Relaxed structures: CaSc4Zn5

Films of CaSc4Zn5 with (101) faces were cut to different thicknesses. Each has the bulk's composition, and bare surfaces. Indices refer to the conventional cell of the ordered crystal (P4/mmm). On the cubic axes of the simpler crystal in which Ca and Sc aren't told apart, (101) is of the type {510}. The in-plane lattice was held at the bulk's, and all atoms relaxed.

CaSc4Zn5 (P4/mmm), relaxed in r2SCAN+D3(BJ):
{"group": "P4/mmm", "cell": {"a": 3.358, "c": 16.854}, "sites": [["Ca", "1a", 0, 0, 0], ["Sc", "2g", 0, 0, 0.2099], ["Sc", "2g", 0, 0, 0.4033], ["Zn", "1d", 0.5, 0.5, 0.5], ["Zn", "2h", 0.5, 0.5, 0.1196], ["Zn", "2h", 0.5, 0.5, 0.3062]]}

The (101) surface of CaSc4Zn5 (P4/mmm), 6.6 Å film, relaxed in r2SCAN:
20
Lattice="17.3234 0 0 0 3.3833 0 0 0 18.9414" pbc="T T F"
Sc 9.7 0 6.564
Zn 2.253 1.692 6.634
Sc 13.149 0 7.07
Zn 4.81 1.692 7.413
Ca 16.849 0 7.703
Zn 7.68 1.692 7.659
Zn 11.214 1.692 8.189
Sc 2.852 0 8.711
Zn 14.478 1.692 8.825
Sc 6.102 0 9.297
Sc 9.237 0 9.645
Zn 0.861 1.692 10.117
Sc 12.486 0 10.23
Zn 4.125 1.692 10.752
Ca 15.813 0 11.239
Zn 7.659 1.692 11.282
Zn 10.529 1.692 11.528
Sc 2.19 0 11.871
Zn 13.086 1.692 12.307
Sc 5.639 0 12.377

The (101) surface of CaSc4Zn5 (P4/mmm), 6.6 Å film, relaxed in PBEsol:
20
Lattice="17.1573 0 0 0 3.3528 0 0 0 18.9414" pbc="T T F"
Sc 9.626 0 6.579
Zn 2.214 1.676 6.659
Sc 13.026 0 7.103
Zn 4.778 1.676 7.435
Ca 16.682 0 7.702
Zn 7.599 1.676 7.677
Zn 11.097 1.676 8.207
Sc 2.83 0 8.723
Zn 14.347 1.676 8.861
Sc 6.044 0 9.315
Sc 9.148 0 9.627
Zn 0.845 1.676 10.08
Sc 12.362 0 10.218
Zn 4.095 1.676 10.734
Ca 15.667 0 11.239
Zn 7.592 1.676 11.264
Zn 10.414 1.676 11.507
Sc 2.166 0 11.839
Zn 12.978 1.676 12.282
Sc 5.566 0 12.362

The (101) surface of CaSc4Zn5 (P4/mmm), 6.6 Å film, relaxed in r2SCAN+D3(BJ):
20
Lattice="17.1853 0 0 0 3.3582 0 0 0 18.9414" pbc="T T F"
Sc 9.618 0 6.555
Zn 2.243 1.679 6.631
Sc 13.057 0 7.055
Zn 4.79 1.679 7.409
Zn 7.599 1.679 7.646
Ca 16.717 0 7.701
Zn 11.136 1.679 8.186
Sc 2.83 0 8.714
Zn 14.361 1.679 8.832
Sc 6.053 0 9.311
Sc 9.164 0 9.63
Zn 0.855 1.679 10.109
Sc 12.387 0 10.227
Zn 4.081 1.679 10.755
Ca 15.685 0 11.24
Zn 7.617 1.679 11.295
Zn 10.426 1.679 11.533
Sc 2.16 0 11.886
Zn 12.973 1.679 12.311
Sc 5.598 0 12.386

The (101) surface of CaSc4Zn5 (P4/mmm), 9.9 Å film, relaxed in r2SCAN+D3(BJ):
30
Lattice="17.1853 0 0 0 3.3582 0 0 0 22.2295" pbc="T T F"
Zn 2.095 1.679 6.482
Sc 9.697 0 6.696
Sc 12.956 0 7.164
Zn 4.757 1.679 7.295
Ca 16.659 0 7.551
Zn 7.718 1.679 7.823
Sc 2.795 0 8.542
Zn 11.144 1.679 8.513
Zn 14.346 1.679 8.858
Sc 5.962 0 9.228
Sc 9.192 0 9.779
Zn 0.947 1.679 9.806
Sc 12.517 0 10.372
Zn 3.991 1.679 10.619
Ca 15.873 0 11.115
Zn 7.28 1.679 11.115
Zn 10.569 1.679 11.61
Sc 2.044 0 11.858
Zn 13.614 1.679 12.424
Sc 5.368 0 12.451
Sc 8.599 0 13.001
Zn 0.215 1.679 13.371
Sc 11.766 0 13.688
Zn 3.416 1.679 13.717
Zn 6.842 1.679 14.406
Ca 15.086 0 14.679
Zn 9.804 1.679 14.934
Sc 1.604 0 15.065
Sc 4.863 0 15.534
Zn 12.466 1.679 15.747

The (101) surface of CaSc4Zn5 (P4/mmm), 13.2 Å film, relaxed in r2SCAN:
40
Lattice="17.3234 0 0 0 3.3833 0 0 0 25.5177" pbc="T T F"
Zn 2.129 1.692 6.463
Sc 9.745 0 6.731
Sc 13.049 0 7.152
Zn 4.807 1.692 7.288
Ca 16.8 0 7.512
Zn 7.81 1.692 7.863
Sc 2.852 0 8.515
Zn 11.221 1.692 8.465
Zn 14.446 1.692 8.796
Sc 6.029 0 9.215
Sc 9.263 0 9.835
Zn 0.966 1.692 9.826
Sc 12.59 0 10.389
Zn 4.076 1.692 10.528
Ca 15.995 0 11.014
Zn 7.297 1.692 11.177
Zn 10.66 1.692 11.728
Sc 2.12 0 11.816
Zn 13.716 1.692 12.414
Sc 5.353 0 12.477
Sc 8.663 0 13.041
Zn 0.3 1.692 13.104
Sc 11.896 0 13.702
Zn 3.356 1.692 13.79
Zn 6.719 1.692 14.341
Ca 15.344 0 14.504
Zn 9.94 1.692 14.99
Sc 1.426 0 15.129
Sc 4.752 0 15.683
Zn 13.05 1.692 15.692
Sc 7.987 0 16.303
Zn 16.893 1.692 16.721
Sc 11.163 0 17.003
Zn 2.795 1.692 17.053
Zn 6.206 1.692 17.655
Ca 14.54 0 18.006
Zn 9.209 1.692 18.23
Sc 0.967 0 18.366
Sc 4.271 0 18.787
Zn 11.886 1.692 19.055

The (101) surface of CaSc4Zn5 (P4/mmm), 13.2 Å film, relaxed in PBEsol:
40
Lattice="17.1573 0 0 0 3.3528 0 0 0 25.5177" pbc="T T F"
Zn 2.121 1.676 6.518
Sc 9.665 0 6.794
Sc 12.924 0 7.212
Zn 4.775 1.676 7.327
Ca 16.64 0 7.551
Zn 7.713 1.676 7.913
Zn 11.109 1.676 8.524
Sc 2.829 0 8.565
Zn 14.314 1.676 8.86
Sc 5.951 0 9.263
Zn 0.951 1.676 9.842
Sc 9.164 0 9.851
Sc 12.47 0 10.411
Zn 4.033 1.676 10.569
Ca 15.848 0 11.032
Zn 7.219 1.676 11.191
Zn 10.552 1.676 11.728
Sc 2.093 0 11.829
Zn 13.597 1.676 12.409
Sc 5.299 0 12.489
Sc 8.583 0 13.028
Zn 0.285 1.676 13.108
Sc 11.789 0 13.688
Zn 3.33 1.676 13.79
Zn 6.663 1.676 14.327
Ca 15.191 0 14.486
Zn 9.848 1.676 14.948
Sc 1.411 0 15.106
Sc 4.717 0 15.667
Zn 12.93 1.676 15.676
Sc 7.93 0 16.254
Zn 16.725 1.676 16.657
Sc 11.052 0 16.953
Zn 2.773 1.676 16.994
Zn 6.169 1.676 17.605
Ca 14.398 0 17.966
Zn 9.106 1.676 18.191
Sc 0.958 0 18.305
Sc 4.216 0 18.724
Zn 11.76 1.676 19

The (101) surface of CaSc4Zn5 (P4/mmm), 13.2 Å film, relaxed in r2SCAN+D3(BJ):
40
Lattice="17.1853 0 0 0 3.3582 0 0 0 25.5177" pbc="T T F"
Zn 2.141 1.679 6.47
Sc 9.669 0 6.741
Sc 12.957 0 7.162
Zn 4.797 1.679 7.3
Ca 16.674 0 7.537
Zn 7.721 1.679 7.853
Sc 2.83 0 8.533
Zn 11.14 1.679 8.491
Zn 14.338 1.679 8.823
Sc 5.978 0 9.244
Sc 9.182 0 9.835
Zn 0.96 1.679 9.844
Sc 12.496 0 10.401
Zn 4.033 1.679 10.547
Ca 15.87 0 11.024
Zn 7.24 1.679 11.196
Zn 10.571 1.679 11.72
Sc 2.098 0 11.831
Zn 13.623 1.679 12.413
Sc 5.306 0 12.483
Sc 8.598 0 13.035
Zn 0.281 1.679 13.105
Sc 11.806 0 13.687
Zn 3.333 1.679 13.798
Zn 6.664 1.679 14.322
Ca 15.219 0 14.494
Zn 9.871 1.679 14.971
Sc 1.408 0 15.117
Sc 4.722 0 15.682
Zn 12.944 1.679 15.674
Sc 7.926 0 16.274
Zn 16.751 1.679 16.695
Sc 11.074 0 16.985
Zn 2.764 1.679 17.027
Zn 6.183 1.679 17.664
Ca 14.416 0 17.981
Zn 9.108 1.679 18.217
Sc 0.947 0 18.356
Sc 4.235 0 18.777
Zn 11.763 1.679 19.048
